Relaxed structures: R-3 CrGeTe3(0001) on P63/mmc MoSe2(0001)

1 cell of CrGeTe3(0001) on 4 of MoSe2(0001), with [11-20] along [11-20]; the film is strained by −3.7% and −3.7% in the plane and +4.1% along its normal. The learned potential PET-MAD placed the film on the substrate, for up to three pairs of terminations. DFT then relaxed up to 6 Å on each side of the interface, with the rest of the substrate held and the rest of the film rigid, and the same atoms of each slab alone.

The interface (8 Cr, 8 Ge, 16 Mo, 32 Se and 24 Te atoms), relaxed in r2SCAN+rVV10:
88
Lattice="6.6199 0 0 -3.31 5.733 0 0 0 67.2" pbc="T T F"
Se 1.66 0.955 7.692
Se 4.97 0.955 7.692
Se 0.005 3.822 7.692
Se 3.315 3.822 7.692
Mo 0.003 1.91 9.346
Mo 3.313 1.91 9.346
Mo -1.652 4.777 9.346
Mo 1.658 4.777 9.346
Se 1.657 0.954 10.995
Se 4.967 0.954 10.995
Se 0.002 3.821 10.995
Se 3.312 3.821 10.995
Se 0 1.911 14.28
Se 3.31 1.911 14.28
Se -1.655 4.777 14.28
Se 1.655 4.777 14.28
Mo 1.655 0.956 15.939
Mo 4.965 0.956 15.939
Mo 0 3.822 15.939
Mo 3.31 3.822 15.939
Se 0 1.911 17.599
Se 3.31 1.911 17.599
Se -1.655 4.777 17.599
Se 1.655 4.777 17.599
Se 1.655 0.956 20.843
Se 4.965 0.956 20.843
Se 0 3.822 20.843
Se 3.31 3.822 20.843
Mo 0 1.911 22.502
Mo 3.31 1.911 22.502
Mo -1.655 4.777 22.502
Mo 1.655 4.777 22.502
Se 1.655 0.956 24.162
Se 4.965 0.956 24.162
Se 0 3.822 24.162
Se 3.31 3.822 24.162
Se 0.012 1.912 27.4
Se 3.324 1.903 27.4
Se -1.639 4.775 27.397
Se 1.676 4.776 27.4
Mo 1.665 0.952 29.055
Mo 4.981 0.953 29.06
Mo 0.018 3.825 29.054
Mo 3.331 3.815 29.054
Se 0.013 1.92 30.71
Se 3.317 1.901 30.711
Se -1.638 4.775 30.714
Se 1.683 4.771 30.709
Te 0.508 0.71 34.289
Te 4.226 2.885 34.288
Te 0.481 5.017 34.291
Ge 1.739 2.871 34.874
Cr 5.048 0.96 36.07
Cr -1.572 4.782 36.095
Ge 1.739 2.871 37.255
Te 2.987 0.733 37.869
Te -0.737 2.859 37.869
Te 2.965 5.021 37.87
Te 0.871 0.98 41.445
Te 3.811 3.065 41.445
Te 0.535 4.569 41.445
Ge 5.049 0.96 42.001
Cr -1.571 4.782 43.218
Cr 1.739 2.871 43.264
Ge 5.049 0.96 44.481
Te 2.607 0.941 45.038
Te -0.367 3.085 45.038
Te 2.977 4.588 45.038
Te 0.501 1.154 48.659
Te 3.845 2.658 48.659
Te 0.871 4.802 48.659
Ge -1.571 4.782 49.215
Cr 1.739 2.871 50.432
Cr 5.049 0.96 50.478
Ge -1.571 4.782 51.695
Te 2.943 1.174 52.252
Te -0.333 2.677 52.252
Te 2.607 4.763 52.252
Te 0.535 0.747 55.873
Te 4.181 2.891 55.873
Te 0.501 4.976 55.873
Ge 1.739 2.871 56.429
Cr 5.049 0.96 57.646
Cr -1.571 4.782 57.692
Ge 1.739 2.871 58.909
Te 2.977 0.766 59.466
Te -0.703 2.852 59.466
Te 2.943 4.996 59.466

The strained slab of R-3 CrGeTe3(0001) alone (8 Cr, 8 Ge and 24 Te atoms), relaxed in r2SCAN+rVV10:
40
Lattice="6.6199 0 0 -3.31 5.733 0 0 0 38.4" pbc="T T F"
Te 0.505 0.725 6.592
Te 4.216 2.876 6.592
Te 0.497 5.013 6.591
Ge 1.739 2.871 7.21
Cr 5.049 0.96 8.375
Cr -1.571 4.782 8.387
Ge 1.739 2.871 9.586
Te 2.987 0.726 10.177
Te -0.742 2.863 10.176
Te 2.973 5.024 10.176
Te 0.871 0.979 13.796
Te 3.811 3.065 13.796
Te 0.535 4.568 13.796
Ge 5.049 0.96 14.353
Cr 1.739 2.871 15.616
Cr -1.571 4.782 15.57
Ge 5.049 0.96 16.833
Te 2.607 0.94 17.39
Te -0.367 3.084 17.39
Te 2.977 4.588 17.39
Te 0.501 1.154 21.01
Te 3.845 2.657 21.01
Te 0.871 4.801 21.01
Ge -1.571 4.782 21.567
Cr 5.049 0.96 22.83
Cr 1.739 2.871 22.784
Ge -1.571 4.782 24.047
Te 2.943 1.173 24.604
Te -0.333 2.677 24.604
Te 2.607 4.762 24.604
Te 0.535 0.746 28.224
Te 4.181 2.89 28.224
Te 0.501 4.976 28.224
Ge 1.739 2.871 28.781
Cr 5.049 0.96 29.998
Cr -1.571 4.782 30.044
Ge 1.739 2.871 31.261
Te 2.977 0.766 31.817
Te -0.703 2.851 31.817
Te 2.943 4.995 31.817
